Relaxed structures from a DFT study of these cases:
- an N dangling bond (backed by three Ga) with added F near the interface of Al2O3 on GaN(0001)
- an N dangling bond (backed by three Ga) near the interface of Al2O3 on GaN(0001)

They can include metastable forms and reference structures, such as a clean host or a free molecule. Learned potentials proposed many of the starting structures, and made any amorphous part.

A periodic cell (Al52FGa75H4N75O79, charge +1), relaxed in r2SCAN:
286
Lattice="11.4785 0 0 -0.4415 11.47 0 -0.3313 -0.3754 23.6772" pbc="T T T"
N 7.842 5.495 0.033
N 0.781 10.101 0.013
N 8.718 2.453 0.096
N 2.52 3.996 0.059
N 10.925 4.777 0.087
N 6.944 8.553 0.144
N 6.521 0.168 0.226
N 0.326 1.687 0.174
N 4.73 6.266 0.177
N 1.662 7.058 0.247
N 3.886 9.356 0.192
N 10.013 7.832 0.265
N 9.142 10.889 0.273
Ga 5.146 1.484 0.663
Ga 2.148 2.19 0.686
Ga 10.454 3 0.738
Ga 7.338 3.735 0.661
Ga 4.297 4.467 0.748
Ga 1.198 5.214 0.742
Ga 2.531 10.626 0.731
Ga 8.284 0.728 0.832
Ga 9.561 6 0.773
Ga 6.544 6.75 0.762
Ga 3.463 7.568 0.818
Ga 0.304 8.376 0.767
Ga 5.653 9.825 0.817
Ga 10.951 11.342 0.779
Ga 8.664 9.086 0.866
N 5.173 1.444 2.66
N 2.103 2.199 2.665
N 10.479 2.95 2.693
N 7.382 3.725 2.668
N 4.292 4.5 2.725
N 1.19 5.219 2.686
N 9.603 6.013 2.731
N 6.521 6.791 2.726
N 0.294 8.369 2.699
N 2.53 10.618 2.707
N 10.943 11.376 2.727
N 8.273 0.682 2.761
N 3.38 7.547 2.784
N 8.701 9.097 2.794
N 5.629 9.848 2.76
Ga 1.55 7.027 3.198
Ga 6.496 0.187 3.348
Ga 3.424 0.936 3.333
Ga 0.342 1.696 3.341
Ga 5.628 3.217 3.328
Ga 2.533 3.974 3.344
Ga 7.833 5.492 3.338
Ga 8.707 2.472 3.351
Ga 10.905 4.717 3.352
Ga 4.761 6.279 3.363
Ga 10.024 7.806 3.357
Ga 6.944 8.57 3.396
Ga 3.851 9.351 3.359
Ga 0.783 10.118 3.378
Ga 9.17 10.886 3.381
N 1.079 6.887 5.155
N 6.531 0.214 5.301
N 3.428 0.93 5.299
N 0.35 1.684 5.306
N 8.712 2.44 5.311
N 5.633 3.232 5.293
N 2.527 3.986 5.316
N 10.85 4.646 5.308
N 7.897 5.482 5.293
N 4.931 6.281 5.328
N 10.037 7.793 5.32
N 6.979 8.598 5.349
N 3.921 9.411 5.323
N 0.8 10.106 5.334
N 9.197 10.879 5.336
F 2.61 6.709 5.354
Ga 5.186 1.459 5.948
Ga 7.405 3.722 5.948
Ga 4.321 4.515 5.934
Ga -0.08 -0.077 5.989
Ga 8.296 0.675 5.961
Ga 2.109 2.187 5.968
Ga 10.462 2.894 5.979
Ga 1.079 5.07 6.01
Ga 9.626 5.993 5.962
Ga 6.674 6.775 5.966
Ga 0.248 8.411 6.032
Ga 8.746 9.104 5.975
Ga 5.705 9.942 5.963
Ga 2.554 10.636 5.991
Ga 3.98 7.73 6.138
N -0.057 -0.099 7.944
N 8.308 0.663 7.913
N 5.186 1.45 7.894
N 2.105 2.201 7.929
N 10.526 2.941 7.939
N 7.427 3.737 7.899
N 4.325 4.518 7.874
N 1.222 5.255 7.938
N 9.63 6.016 7.911
N 6.58 6.815 7.907
N 0.367 8.32 7.946
N 8.789 9.088 7.922
N 5.655 9.886 7.909
N 2.549 10.63 7.933
N 3.497 7.596 7.952
Ga 5.648 3.232 8.508
Ga 2.587 3.975 8.546
Ga 4.822 6.274 8.538
Ga 1.703 7.053 8.55
Ga 7.004 8.621 8.534
Ga 6.53 0.213 8.569
Ga 3.434 0.941 8.591
Ga 0.36 1.666 8.636
Ga 8.745 2.445 8.552
Ga 10.906 4.736 8.596
Ga 7.871 5.516 8.575
Ga 10.077 7.779 8.6
Ga 3.891 9.407 8.598
Ga 0.807 10.094 8.635
Ga 9.212 10.879 8.585
N 5.644 3.255 10.43
N 4.807 6.316 10.438
N 6.503 0.252 10.509
N 3.41 0.928 10.541
N 8.753 2.45 10.483
N 2.614 3.978 10.501
N 7.835 5.529 10.528
N 1.721 7.03 10.531
N 10.087 7.75 10.543
N 7.007 8.667 10.459
N 3.873 9.387 10.512
N 9.235 10.886 10.527
N 0.359 1.635 10.626
N 10.891 4.741 10.557
N 0.818 10.021 10.586
Ga 1.24 5.22 11.005
Ga 7.405 3.716 11.059
Ga 4.39 4.55 11.085
Ga 6.538 6.867 11.092
Ga 3.508 7.589 11.095
Ga 8.794 9.111 11.104
Ga 5.66 9.928 11.086
Ga 8.298 0.668 11.187
Ga 5.16 1.522 11.175
Ga 2.134 2.216 11.21
Ga 10.487 2.924 11.152
Ga 2.549 10.621 11.229
Ga 9.553 6.018 11.291
Ga 0.36 8.235 11.255
Ga -0.497 11.273 11.311
H 8.333 0.602 12.718
O 1.111 5.041 12.832
O 6.602 7.39 12.846
O 4.796 1.941 12.941
O 7.324 3.365 12.876
O 4.785 4.781 12.919
O 3.894 7.512 12.892
O 9.091 8.967 12.927
O 5.356 10.005 12.892
O 1.841 2.464 13.041
O 10.401 3.009 13.081
O 9.047 6.133 13.136
O -0.237 10.718 13.101
O 2.566 10.839 13.101
O 0.241 7.857 13.154
Al 8.159 7.679 13.68
Al 5.608 3.308 13.75
Al 0.514 3.603 13.794
Al 5.309 8.388 13.819
Al 8.732 2.904 13.892
Al 4.041 6.07 13.921
Al 0.849 6.386 13.942
Al 4.176 10.899 13.946
Al 10.582 9.212 14.08
Al 1.141 11.144 14.323
Al 2.844 2.404 14.527
O 8.655 1.331 14.75
O -0.279 5.234 14.824
O 2.44 6.198 14.757
Al 9.349 5.735 14.918
O 6.973 8.629 14.859
O 5.536 0.481 15.014
O 4.121 3.598 14.991
O 4.258 9.425 14.975
O 5.092 6.862 15.065
O 9.651 7.627 15.101
O 3.045 0.747 15.219
O 0.423 0.785 15.191
O 6.656 2.982 15.225
O 8.98 4.02 15.186
O 0.711 9.618 15.231
O 9.445 10.253 15.223
Al 10.148 0.51 15.377
O 1.363 3.15 15.355
Al 7.026 1.179 15.595
O 7.537 5.95 15.653
Al 7.962 9.65 15.951
Al 6.508 7.325 16.133
Al 7.458 4.23 16.285
Al 4.499 0.849 16.501
Al 2.432 6.506 16.502
Al 0.626 1.994 16.64
Al -0.142 5.088 16.631
O 7.251 11.102 16.564
Al 4.333 3.968 16.721
Al 4.077 9.17 16.665
O 10.322 1.476 16.837
O 2.601 8.225 16.847
O 0.744 6.548 16.862
Al 0.972 9.075 16.887
O 9.74 5.828 16.962
Al 9.617 7.612 17.022
O 7.97 8.277 17.087
O 6.143 1.453 17.209
O 3.803 2.373 17.274
O 5.911 4.534 17.355
O 3.21 5.214 17.411
O 5.331 8.063 17.352
O 10.758 8.907 17.434
O 0.025 3.587 17.512
O 3.976 10.763 17.462
O 8.493 3.83 17.772
Al 9.53 2.46 18.032
Al 7.13 0.372 18.083
O 1.506 1.408 18.127
O 1.546 9.853 18.467
Al 9.049 5.365 18.698
O 8.478 1.19 18.763
Al 3.282 2.318 18.961
O 9.686 7.221 19.006
Al 5.06 7.679 19.061
Al 10.26 9.314 19.111
Al 1.524 -0.021 19.198
Al 5.876 4.641 19.181
O 5.895 10.798 19.256
O -0.64 11.029 19.3
Al 0.304 3.469 19.379
O 2.13 3.679 19.367
Al 2.915 5.325 19.371
O 4.634 6.013 19.415
O 1.655 6.644 19.447
O 3.736 8.815 19.426
O 8.67 10.127 19.357
Al 4.083 10.654 19.361
O 10.549 2.204 19.493
O 10.687 4.956 19.472
O 3.389 0.603 19.599
Al 1.933 8.448 19.644
Al 9.853 0.506 19.677
O 4.796 3.275 19.66
O 7.514 5.212 19.698
Al -0.208 6.671 19.819
O 6.483 8.096 19.939
Al 7.101 9.688 19.863
O 0.102 8.51 20.075
O 1.57 -0.278 21.127
O 6.704 2.072 21.339
O 0.52 3.613 21.307
O 3.025 5.146 21.303
O 3.967 10.618 21.33
O 9.311 0.633 21.408
O 3.398 2.283 21.546
Al 5.22 2.939 21.538
O 5.783 4.769 21.537
O 2.024 8.646 21.468
O 8.931 3.852 21.564
Al 7.577 5.129 21.636
O 10.772 6.325 21.557
O 7.225 9.758 21.635
Al 3.156 0.456 21.665
O 7.996 6.915 21.717
O 4.812 7.638 21.746
O 10.009 9.264 21.729
Al 0.46 9.595 21.743
Al 2.224 3.638 21.84
Al 8.322 2.129 21.883
Al 10.582 4.516 21.873
Al 6.611 8.069 21.879
Al 4.46 5.895 21.986
Al 3.648 8.999 22.007
Al 9.602 7.527 22.116
Al 8.749 10.479 22.129
H -0.02 1.288 22.829
H 6.221 -0.238 22.881
H 1.35 6.714 22.903
N 3.08 0.508 23.647
N 5.243 2.865 23.652

A periodic cell (Al52FGa75H4N75O79, charge +1), relaxed in r2SCAN:
286
Lattice="11.4785 0 0 -0.4415 11.47 0 -0.3313 -0.3754 23.6772" pbc="T T T"
N 7.847 5.504 0.02
N 0.816 10.084 0.025
N 0.383 1.668 0.133
N 8.741 2.476 0.1
N 2.534 4.005 0.059
N 10.953 4.811 0.091
N 6.976 8.559 0.148
N 6.569 0.179 0.237
N 4.756 6.267 0.165
N 1.7 7.071 0.235
N 3.924 9.367 0.178
N 10.052 7.867 0.264
N 9.165 10.913 0.284
Ga 5.182 1.481 0.661
Ga 2.199 2.186 0.675
Ga 10.509 2.983 0.665
Ga 7.346 3.746 0.658
Ga 4.315 4.471 0.735
Ga 1.242 5.25 0.745
Ga 9.556 6.045 0.718
Ga 2.565 10.625 0.73
Ga 6.556 6.76 0.767
Ga 3.497 7.58 0.805
Ga 0.354 8.36 0.811
Ga 5.685 9.835 0.814
Ga 10.987 11.331 0.774
Ga 8.322 0.761 0.864
Ga 8.691 9.109 0.874
N 10.954 2.906 2.527
N 2.254 2.167 2.646
N 5.236 1.429 2.662
N 7.312 3.758 2.66
N 4.276 4.506 2.705
N 1.262 5.305 2.733
N 9.575 6.096 2.681
N 6.535 6.792 2.735
N 3.456 7.569 2.748
N 2.565 10.605 2.703
N 10.991 11.313 2.72
N 8.312 0.728 2.796
N 0.366 8.312 2.756
N 8.724 9.128 2.804
N 5.667 9.852 2.755
Ga 10.947 4.865 3.087
Ga 3.509 0.9 3.342
Ga 0.544 1.575 3.311
Ga 5.579 3.224 3.323
Ga 2.534 3.958 3.333
Ga 7.844 5.492 3.339
Ga 4.767 6.272 3.347
Ga 6.53 0.165 3.372
Ga 1.704 7.067 3.383
Ga 10.057 7.848 3.361
Ga 6.967 8.57 3.4
Ga 3.893 9.353 3.363
Ga 0.828 10.076 3.393
Ga 9.202 10.917 3.401
Ga 8.465 2.495 3.534
N 10.127 3.336 3.753
N 6.479 0.133 5.322
N 3.429 0.918 5.305
N 0.401 1.596 5.271
N 5.596 3.215 5.293
N 2.5 3.966 5.307
N 7.844 5.487 5.309
N 4.743 6.274 5.31
N 1.673 7.049 5.338
N 10.058 7.818 5.326
N 3.862 9.344 5.318
N 0.793 10.065 5.341
N 6.963 8.571 5.35
N 9.175 10.883 5.355
N 8.514 2.368 5.488
F 11.016 5.023 5.592
Ga 10.398 2.735 5.728
Ga 4.303 4.482 5.932
Ga 8.211 0.584 6.045
Ga 5.181 1.426 5.963
Ga 2.104 2.169 5.983
Ga 7.323 3.738 6.031
Ga 6.499 6.79 5.954
Ga 3.448 7.581 5.961
Ga 0.345 8.309 6.006
Ga 8.729 9.11 5.982
Ga 5.615 9.841 5.976
Ga 2.545 10.615 5.979
Ga -0.521 11.328 5.998
Ga 1.437 5.329 6.09
Ga 9.436 6.189 6.061
N 10.5 2.949 7.778
N -0.088 -0.116 7.944
N 5.165 1.438 7.908
N 2.088 2.189 7.933
N 4.295 4.502 7.873
N 9.58 6.024 7.941
N 6.528 6.807 7.897
N 3.414 7.564 7.905
N 8.756 9.074 7.929
N 5.619 9.869 7.921
N 2.523 10.614 7.925
N 8.269 0.626 7.976
N 7.374 3.751 7.956
N 1.222 5.258 7.982
N 0.336 8.298 7.951
Ga 8.733 2.445 8.497
Ga 5.604 3.216 8.541
Ga 10.884 4.71 8.531
Ga 4.755 6.292 8.503
Ga 6.965 8.61 8.536
Ga 6.484 0.189 8.606
Ga 3.411 0.914 8.591
Ga 0.316 1.672 8.579
Ga 2.57 3.954 8.569
Ga 7.809 5.526 8.607
Ga 1.672 7.067 8.617
Ga 10.06 7.793 8.625
Ga 3.854 9.353 8.558
Ga 0.782 10.078 8.626
Ga 9.188 10.859 8.609
N 8.738 2.452 10.444
N 4.771 6.316 10.418
N 6.46 0.254 10.549
N 3.382 0.912 10.54
N 5.608 3.24 10.46
N 2.592 3.969 10.509
N 10.865 4.73 10.511
N 7.799 5.528 10.548
N 6.977 8.661 10.464
N 3.844 9.366 10.49
N 9.207 10.873 10.544
N 0.319 1.63 10.579
N 1.69 7.024 10.577
N 10.06 7.746 10.559
N 0.789 10.01 10.58
Ga 7.384 3.7 11.046
Ga 1.206 5.206 11
Ga 10.465 2.921 11.133
Ga 4.365 4.556 11.088
Ga 6.496 6.864 11.1
Ga 3.484 7.583 11.11
Ga 8.759 9.103 11.121
Ga 5.619 9.918 11.091
Ga 8.275 0.676 11.176
Ga 5.104 1.521 11.213
Ga 2.092 2.199 11.171
Ga 2.526 10.597 11.215
Ga 9.531 6.007 11.284
Ga 0.33 8.234 11.277
Ga -0.521 11.267 11.303
H 8.341 0.653 12.709
O 1.093 5.018 12.826
O 7.31 3.333 12.865
O 4.804 4.805 12.909
O 6.586 7.386 12.855
O 3.889 7.51 12.902
O 9.072 8.959 12.94
O 5.319 10.001 12.898
O 4.675 2.006 12.984
O 1.818 2.421 12.999
O 10.4 3.001 13.067
O 9.044 6.124 13.137
O -0.251 10.706 13.095
O 2.549 10.81 13.086
O 0.224 7.843 13.165
Al 8.146 7.664 13.686
Al 5.612 3.337 13.757
Al 0.534 3.563 13.783
Al 5.298 8.392 13.828
Al 8.735 2.896 13.883
Al 4.043 6.066 13.929
Al 0.845 6.368 13.938
Al 4.139 10.894 13.974
Al 10.572 9.197 14.087
Al 1.135 11.119 14.309
Al 2.938 2.37 14.409
O 8.674 1.329 14.753
O -0.271 5.227 14.837
O 2.436 6.191 14.752
Al 9.359 5.731 14.918
O 6.968 8.627 14.864
O 5.564 0.481 14.99
O 4.135 3.634 14.98
O 4.253 9.423 14.993
O 5.084 6.861 15.081
O 9.649 7.625 15.105
O 3.1 0.717 15.172
O 0.45 0.763 15.197
O 6.663 2.982 15.22
O 8.975 4.02 15.173
O 0.714 9.595 15.224
O 9.453 10.254 15.229
O 1.428 3.114 15.307
Al 10.172 0.511 15.38
Al 7.046 1.177 15.586
O 7.541 5.954 15.652
Al 7.968 9.647 15.947
Al 6.509 7.325 16.139
Al 7.462 4.231 16.28
Al 4.525 0.852 16.489
Al 2.445 6.514 16.493
Al 0.677 2.012 16.614
Al -0.123 5.121 16.637
O 7.264 11.099 16.562
Al 4.332 3.975 16.711
Al 4.091 9.175 16.684
O 10.358 1.515 16.815
O 0.748 6.601 16.844
O 2.623 8.224 16.856
Al 0.974 9.038 16.877
O 9.749 5.832 16.963
Al 9.618 7.618 17.028
O 7.973 8.28 17.091
O 6.164 1.454 17.199
O 3.824 2.372 17.259
O 5.915 4.536 17.352
O 3.209 5.219 17.41
O 5.346 8.068 17.362
O 10.757 8.916 17.433
O 0.099 3.617 17.494
O 4 10.774 17.466
O 8.506 3.834 17.766
Al 9.537 2.46 18.018
Al 7.147 0.371 18.075
O 1.539 1.418 18.12
O 1.554 9.848 18.456
O 8.5 1.188 18.75
Al 9.064 5.369 18.695
Al 3.29 2.316 18.942
O 9.697 7.221 19.004
Al 5.082 7.684 19.07
Al 10.286 9.337 19.108
Al 1.55 -0.02 19.187
Al 5.887 4.64 19.177
O 5.92 10.803 19.258
O -0.617 11.05 19.293
Al 0.326 3.481 19.363
O 2.153 3.682 19.375
Al 2.929 5.332 19.368
O 4.648 6.017 19.412
O 1.666 6.65 19.439
O 3.756 8.823 19.426
O 8.695 10.139 19.363
Al 4.109 10.663 19.363
O 10.565 2.221 19.473
O 10.706 4.963 19.464
O 3.406 0.605 19.599
Al 1.95 8.455 19.638
Al 9.874 0.521 19.676
O 4.81 3.271 19.654
O 7.528 5.216 19.693
Al -0.196 6.682 19.812
O 6.509 8.103 19.943
Al 7.127 9.695 19.866
O 0.115 8.519 20.076
O 1.593 -0.278 21.129
O 6.727 2.082 21.335
O 0.535 3.622 21.302
O 3.041 5.155 21.301
O 3.996 10.625 21.322
O 9.331 0.653 21.407
Al 5.235 2.941 21.529
O 5.801 4.771 21.524
O 2.049 8.648 21.462
O 3.413 2.288 21.551
O 8.956 3.868 21.567
Al 7.594 5.139 21.623
O 10.794 6.343 21.551
O 7.253 9.767 21.639
Al 3.181 0.458 21.66
O 8.03 6.925 21.72
O 4.841 7.643 21.741
O 10.036 9.294 21.735
Al 2.239 3.645 21.831
Al 0.489 9.597 21.751
Al 8.341 2.145 21.882
Al 10.607 4.538 21.867
Al 6.64 8.076 21.883
Al 4.481 5.899 21.976
Al 3.675 9.005 21.996
Al 9.635 7.556 22.113
Al 8.77 10.502 22.138
H 0.08 1.234 22.79
H 6.284 -0.225 22.893
H 1.373 6.734 22.892
N 3.122 0.501 23.637
N 5.261 2.866 23.644

A periodic cell (Al52FGa75H4N75O79, charge +1), relaxed in r2SCAN:
286
Lattice="11.4785 0 0 -0.4415 11.47 0 -0.3313 -0.3754 23.6772" pbc="T T T"
N 2.534 3.996 0.044
N 7.839 5.495 0.009
N 0.794 10.113 0.01
N 8.736 2.463 0.107
N 10.947 4.789 0.094
N 6.538 0.175 0.233
N 0.332 1.697 0.186
N 4.743 6.265 0.164
N 1.684 7.068 0.218
N 6.961 8.556 0.15
N 3.903 9.367 0.184
N 10.039 7.841 0.271
N 9.152 10.895 0.281
Ga 5.155 1.486 0.664
Ga 2.156 2.197 0.686
Ga 7.347 3.741 0.661
Ga 4.306 4.469 0.737
Ga 2.542 10.632 0.731
Ga 8.3 0.738 0.847
Ga 10.472 3.023 0.761
Ga 1.229 5.24 0.756
Ga 9.556 6.007 0.764
Ga 6.548 6.754 0.763
Ga 3.471 7.575 0.811
Ga 0.343 8.377 0.792
Ga 5.666 9.829 0.822
Ga 10.964 11.346 0.788
Ga 8.686 9.086 0.88
N 5.186 1.441 2.663
N 2.116 2.188 2.666
N 10.498 2.973 2.717
N 7.386 3.716 2.669
N 4.32 4.487 2.706
N 1.285 5.211 2.667
N 9.533 5.997 2.679
N 6.515 6.793 2.728
N 0.374 8.41 2.696
N 2.555 10.633 2.703
N 10.949 11.393 2.737
N 8.287 0.694 2.778
N 3.439 7.567 2.75
N 8.719 9.099 2.805
N 5.649 9.857 2.762
Ga 3.439 0.933 3.341
Ga 5.644 3.207 3.332
Ga 2.563 3.96 3.343
Ga 7.824 5.489 3.343
Ga 6.511 0.184 3.366
Ga 0.352 1.706 3.36
Ga 8.732 2.485 3.372
Ga 10.947 4.766 3.391
Ga 4.756 6.273 3.358
Ga 1.657 7.038 3.4
Ga 10.073 7.791 3.387
Ga 6.962 8.568 3.406
Ga 3.871 9.353 3.372
Ga 0.804 10.131 3.383
Ga 9.182 10.882 3.399
F -0.096 6.527 4.151
N 6.513 0.187 5.318
N 3.421 0.936 5.304
N 0.349 1.669 5.323
N 8.726 2.458 5.33
N 5.643 3.225 5.295
N 2.541 3.979 5.31
N 7.856 5.513 5.304
N 4.782 6.288 5.314
N 3.877 9.371 5.326
N 0.786 10.098 5.337
N 10.921 4.639 5.411
N 1.771 7.065 5.41
N 9.989 7.877 5.405
N 6.951 8.598 5.353
N 9.175 10.897 5.353
Ga 4.309 4.507 5.928
Ga 8.274 0.688 5.972
Ga 5.178 1.453 5.953
Ga 2.095 2.204 5.978
Ga 10.493 2.909 6.024
Ga 7.408 3.743 5.957
Ga 1.213 5.269 5.987
Ga 9.625 6.028 5.967
Ga 6.547 6.798 5.956
Ga 3.484 7.586 5.994
Ga 0.341 8.307 5.987
Ga 8.708 9.13 6.016
Ga 5.628 9.884 5.969
Ga 2.538 10.627 5.978
Ga 10.947 11.37 5.999
N 8.291 0.666 7.924
N 5.175 1.448 7.897
N 2.096 2.195 7.938
N 7.418 3.735 7.907
N 4.316 4.509 7.872
N 9.612 6.015 7.925
N 6.552 6.811 7.9
N 3.453 7.578 7.936
N 0.351 8.307 7.949
N 5.633 9.883 7.914
N 2.534 10.625 7.927
N -0.072 -0.107 7.956
N 10.516 2.922 7.979
N 1.221 5.254 7.967
N 8.753 9.102 7.96
Ga 5.638 3.23 8.512
Ga 4.784 6.291 8.509
Ga 6.974 8.612 8.541
Ga 6.513 0.2 8.57
Ga 3.425 0.926 8.592
Ga 8.734 2.442 8.569
Ga 2.575 3.973 8.552
Ga 10.91 4.734 8.585
Ga 7.853 5.522 8.572
Ga 1.689 7.049 8.58
Ga 10.068 7.783 8.594
Ga 3.87 9.366 8.564
Ga 0.794 10.071 8.627
Ga 9.197 10.883 8.605
Ga 0.356 1.652 8.654
N 5.634 3.251 10.433
N 4.789 6.314 10.424
N 6.488 0.249 10.51
N 3.401 0.922 10.541
N 8.738 2.444 10.5
N 2.605 3.971 10.508
N 7.818 5.529 10.528
N 10.072 7.75 10.546
N 6.986 8.663 10.464
N 3.856 9.377 10.494
N 9.221 10.887 10.544
N 0.351 1.628 10.639
N 10.877 4.738 10.559
N 1.703 7.026 10.563
N 0.804 10.014 10.586
Ga 1.225 5.214 11.011
Ga 7.392 3.719 11.065
Ga 4.377 4.553 11.084
Ga 6.514 6.865 11.094
Ga 3.491 7.586 11.098
Ga 8.774 9.108 11.108
Ga 5.632 9.925 11.082
Ga 8.275 0.666 11.203
Ga 5.144 1.521 11.18
Ga 2.126 2.211 11.216
Ga 10.477 2.925 11.158
Ga 2.537 10.611 11.224
Ga 9.539 6.018 11.29
Ga 0.341 8.233 11.267
Ga -0.508 11.269 11.322
H 8.302 0.58 12.733
O 1.106 5.031 12.838
O 6.59 7.387 12.849
O 4.782 1.945 12.947
O 7.317 3.364 12.88
O 4.785 4.784 12.916
O 3.891 7.512 12.893
O 9.079 8.963 12.93
O 5.336 10.007 12.889
O 1.838 2.455 13.044
O 10.398 3.004 13.087
O 9.039 6.131 13.139
O -0.245 10.71 13.105
O 2.555 10.833 13.095
O 0.229 7.852 13.164
Al 8.147 7.674 13.681
Al 5.605 3.311 13.754
Al 0.514 3.595 13.8
Al 5.3 8.393 13.821
Al 8.729 2.907 13.896
Al 4.039 6.07 13.922
Al 0.846 6.381 13.945
Al 4.161 10.907 13.953
Al 10.573 9.201 14.087
Al 1.136 11.134 14.322
Al 2.852 2.397 14.522
O 8.659 1.332 14.749
O -0.28 5.231 14.83
O 2.438 6.197 14.757
Al 9.348 5.737 14.921
O 6.967 8.631 14.86
O 5.544 0.481 15.012
O 4.123 3.602 14.99
O 4.251 9.429 14.978
O 5.085 6.864 15.07
O 9.649 7.629 15.103
O 3.059 0.736 15.208
O 0.428 0.779 15.194
O 6.657 2.983 15.227
O 8.978 4.023 15.189
O 0.711 9.612 15.232
O 9.444 10.252 15.224
Al 10.151 0.509 15.378
O 1.371 3.143 15.355
Al 7.031 1.18 15.596
O 7.535 5.953 15.651
Al 7.96 9.651 15.95
Al 6.505 7.326 16.134
Al 7.458 4.232 16.288
Al 4.508 0.849 16.501
Al 2.433 6.508 16.501
Al 0.631 1.995 16.64
Al -0.142 5.095 16.637
O 7.256 11.105 16.566
Al 4.336 3.97 16.72
Al 4.078 9.172 16.668
O 10.325 1.481 16.834
O 0.744 6.556 16.861
O 2.604 8.225 16.851
Al 0.972 9.069 16.887
O 9.738 5.833 16.962
Al 9.616 7.618 17.026
O 7.968 8.279 17.087
O 6.149 1.454 17.21
O 3.807 2.373 17.268
O 5.913 4.539 17.357
O 3.212 5.216 17.41
O 5.334 8.067 17.353
O 10.757 8.913 17.435
O 0.032 3.589 17.509
O 3.984 10.765 17.463
O 8.497 3.833 17.773
Al 9.534 2.463 18.032
Al 7.137 0.375 18.084
O 1.513 1.411 18.125
O 1.55 9.855 18.465
Al 9.055 5.37 18.697
O 8.485 1.194 18.766
Al 3.287 2.319 18.956
O 9.689 7.226 19.004
Al 5.069 7.686 19.064
Al 10.266 9.32 19.114
Al 1.531 -0.019 19.196
Al 5.882 4.646 19.185
O 5.903 10.803 19.258
O -0.634 11.035 19.3
Al 0.309 3.475 19.377
O 2.138 3.682 19.366
Al 2.92 5.331 19.367
O 4.639 6.019 19.412
O 1.661 6.65 19.444
O 3.744 8.82 19.429
O 8.677 10.134 19.359
Al 4.092 10.659 19.36
O 10.555 2.209 19.491
O 10.697 4.964 19.459
O 3.396 0.605 19.595
Al 1.939 8.454 19.643
Al 9.86 0.512 19.68
O 4.806 3.272 19.652
O 7.522 5.218 19.697
Al -0.203 6.677 19.817
O 6.494 8.102 19.94
Al 7.109 9.694 19.868
O 0.108 8.514 20.076
O 1.579 -0.27 21.125
O 6.721 2.078 21.345
O 0.527 3.618 21.302
O 3.033 5.15 21.295
O 3.979 10.627 21.328
O 9.322 0.639 21.414
O 3.41 2.286 21.539
Al 5.231 2.939 21.526
O 5.79 4.769 21.517
O 2.034 8.656 21.465
O 8.946 3.859 21.566
Al 7.587 5.134 21.63
O 10.78 6.328 21.553
O 7.234 9.765 21.64
Al 3.165 0.461 21.661
O 8.012 6.922 21.719
O 4.825 7.644 21.745
O 10.019 9.274 21.731
Al 0.47 9.605 21.746
Al 2.233 3.641 21.828
Al 8.34 2.138 21.889
Al 10.596 4.523 21.884
Al 6.626 8.073 21.882
Al 4.47 5.898 21.973
Al 3.66 9.006 22.001
Al 9.62 7.535 22.123
Al 8.759 10.485 22.137
H -0.022 1.303 22.841
H 6.242 -0.23 22.888
H 1.364 6.725 22.875
N 3.092 0.515 23.645
N 5.256 2.864 23.645
